Relaxed structures: CoAl(110) on WC-ended W2C(110) (ζ-Fe2N structure)

The metal film is strained to fit the substrate, and the learned potential PET-MAD placed it. DFT then relaxed the substrate's upper half and the film's two nearest planes, with the rest of the film rigid.

The substrate's slab alone (36 C and 72 W atoms), relaxed in r2SCAN+rVV10:
108
Lattice="-7.6788 5.1952 0 -7.6788 -10.3903 0 0 0 29.0584" pbc="T T F"
C -14.22 -3.981 5.5
C -6.541 -3.981 5.5
C -10.38 -3.813 5.501
C -6.541 1.214 5.5
C -10.38 1.382 5.501
C -2.702 1.382 5.501
W -8.481 -9.811 5.801
W -8.481 -4.616 5.801
W -12.321 -3.177 5.8
W -4.642 -3.177 5.8
W -8.481 0.579 5.801
W -4.642 2.018 5.8
C -11.707 -6.5 6.342
C -7.867 -6.488 6.342
C -11.707 -1.305 6.342
C -7.867 -1.293 6.342
C -4.028 -1.305 6.342
C -7.867 3.902 6.342
W -9.785 -7.328 6.637
W -13.625 -5.66 6.638
W -5.946 -5.66 6.638
W -9.785 -2.133 6.637
W -2.106 -2.133 6.637
W -5.946 -0.465 6.638
W -7.132 -8.162 7.411
W -10.972 -4.827 7.41
W -7.132 -2.967 7.411
W -10.972 0.368 7.41
W -3.293 0.368 7.41
W -7.132 2.228 7.411
W -12.086 -7.373 8.35
W -8.247 -5.615 8.35
W -12.086 -2.178 8.35
W -4.407 -2.178 8.35
W -8.247 -0.42 8.35
W -0.568 -0.42 8.35
W -9.476 -8.198 9.237
W -13.316 -4.79 9.237
W -5.637 -4.79 9.237
W -9.476 -3.002 9.237
W -5.637 0.405 9.237
W -9.476 2.193 9.237
C -7.544 -9.065 9.292
C -11.383 -3.923 9.292
C -7.544 -3.87 9.292
C -3.704 -3.923 9.292
C -7.544 1.325 9.292
C -3.705 1.272 9.292
W -6.804 -7.371 10.249
C -12.554 -6.494 10.202
C -8.715 -6.494 10.202
C -4.875 -6.494 10.202
W -10.644 -5.617 10.249
W -6.804 -2.176 10.249
C -8.715 -1.299 10.202
C -4.875 -1.299 10.202
C -1.036 -1.299 10.202
W -10.644 -0.421 10.249
W -2.965 -0.421 10.249
W -6.804 3.019 10.249
W -7.962 -9.984 11.168
W -7.962 -4.789 11.168
W -11.801 -3.004 11.168
W -4.122 -3.004 11.168
W -7.962 0.406 11.168
W -4.122 2.191 11.168
W -9.272 -7.364 12.063
W -13.111 -5.625 12.063
W -5.433 -5.625 12.063
W -9.272 -2.169 12.063
W -5.433 -0.43 12.063
W -9.272 3.026 12.063
C -8.489 -9.106 12.962
W -6.566 -8.114 13.004
W -10.406 -4.874 13.006
C -12.329 -3.883 12.962
C -8.489 -3.911 12.962
C -4.65 -3.883 12.962
W -6.566 -2.918 13.004
W -10.406 0.321 13.006
W -2.727 0.321 13.006
C -8.489 1.284 12.962
C -4.65 1.313 12.962
W -6.566 2.277 13.004
W -11.501 -7.367 13.973
W -7.659 -5.619 13.975
W -11.501 -2.172 13.973
W -3.822 -2.172 13.973
W -7.659 -0.424 13.975
W -7.659 4.771 13.975
W -9.084 -8.265 14.719
W -12.923 -4.722 14.721
W -5.245 -4.722 14.721
W -9.084 -3.07 14.719
W -5.245 0.473 14.721
W -9.084 2.125 14.719
W -6.266 -7.325 15.489
W -10.107 -5.668 15.486
W -6.266 -2.13 15.489
W -10.107 -0.473 15.486
W -2.429 -0.473 15.486
W -6.266 3.065 15.489
C -8.322 -6.655 15.747
C -12.165 -6.334 15.748
C -8.322 -1.46 15.747
C -12.165 -1.139 15.748
C -4.486 -1.139 15.748
C -8.322 3.735 15.747

The strained film alone (44 Al and 44 Co atoms), relaxed in r2SCAN+rVV10:
88
Lattice="-7.6788 5.1952 0 -7.6788 -10.3903 0 0 0 29.0584" pbc="T T F"
Al -7.771 -7.043 17.851
Al -12.657 -6.57 17.851
Al -4.28 -5.153 17.851
Al -9.167 -4.681 17.851
Al -14.053 -4.209 17.851
Al -5.676 -2.792 17.851
Al -10.563 -2.32 17.851
Al -2.186 -0.903 17.851
Al -7.073 -0.431 17.851
Al -3.582 1.459 17.851
Al -8.469 1.931 17.851
Co -8.818 -9.168 18.043
Co -10.214 -6.806 18.043
Co -6.724 -4.917 18.043
Co -11.61 -4.445 18.043
Co -3.233 -3.028 18.043
Co -8.12 -2.556 18.043
Co -13.006 -2.084 18.043
Co -4.629 -0.667 18.043
Co -9.516 -0.194 18.043
Co -6.026 1.695 18.043
Co -7.422 4.056 18.043
Co -7.073 -8.224 19.985
Al -9.516 -7.987 19.964
Al -6.026 -6.098 19.964
Co -8.469 -5.862 19.985
Al -10.912 -5.626 19.964
Co -13.355 -5.39 19.985
Co -4.979 -3.973 19.985
Al -7.422 -3.737 19.964
Co -9.865 -3.501 19.985
Al -12.309 -3.264 19.964
Al -3.932 -1.848 19.964
Co -6.375 -1.612 19.985
Al -8.818 -1.375 19.964
Co -11.261 -1.139 19.985
Al -0.441 0.042 19.964
Co -2.884 0.278 19.985
Al -5.328 0.514 19.964
Co -7.771 0.75 19.985
Al -10.214 0.986 19.964
Co -4.281 2.639 19.985
Al -6.724 2.875 19.964
Co -9.167 3.111 19.985
Co -8.818 -9.168 21.977
Al -7.771 -7.043 21.977
Co -10.215 -6.807 21.977
Al -12.658 -6.571 21.977
Al -4.281 -5.154 21.977
Co -6.724 -4.918 21.977
Al -9.168 -4.682 21.977
Co -11.611 -4.446 21.977
Al -14.054 -4.209 21.977
Co -3.234 -3.029 21.977
Al -5.677 -2.793 21.977
Co -8.12 -2.556 21.977
Al -10.564 -2.32 21.977
Co -13.007 -2.084 21.977
Al -2.187 -0.903 21.977
Co -4.63 -0.667 21.977
Al -7.073 -0.431 21.977
Co -9.517 -0.195 21.977
Al -3.583 1.458 21.977
Co -6.026 1.694 21.977
Al -8.469 1.93 21.977
Co -7.422 4.056 21.977
Co -7.073 -8.224 23.97
Al -9.517 -7.988 23.97
Al -6.026 -6.099 23.97
Co -8.469 -5.862 23.97
Al -10.913 -5.626 23.97
Co -13.356 -5.39 23.97
Co -4.979 -3.973 23.97
Al -7.422 -3.737 23.97
Co -9.866 -3.501 23.97
Al -12.309 -3.265 23.97
Al -3.932 -1.848 23.97
Co -6.375 -1.612 23.97
Al -8.818 -1.376 23.97
Co -11.262 -1.14 23.97
Al -0.442 0.041 23.97
Co -2.885 0.277 23.97
Al -5.328 0.513 23.97
Co -7.771 0.75 23.97
Al -10.215 0.986 23.97
Co -4.281 2.639 23.97
Al -6.724 2.875 23.97
Co -9.168 3.111 23.97
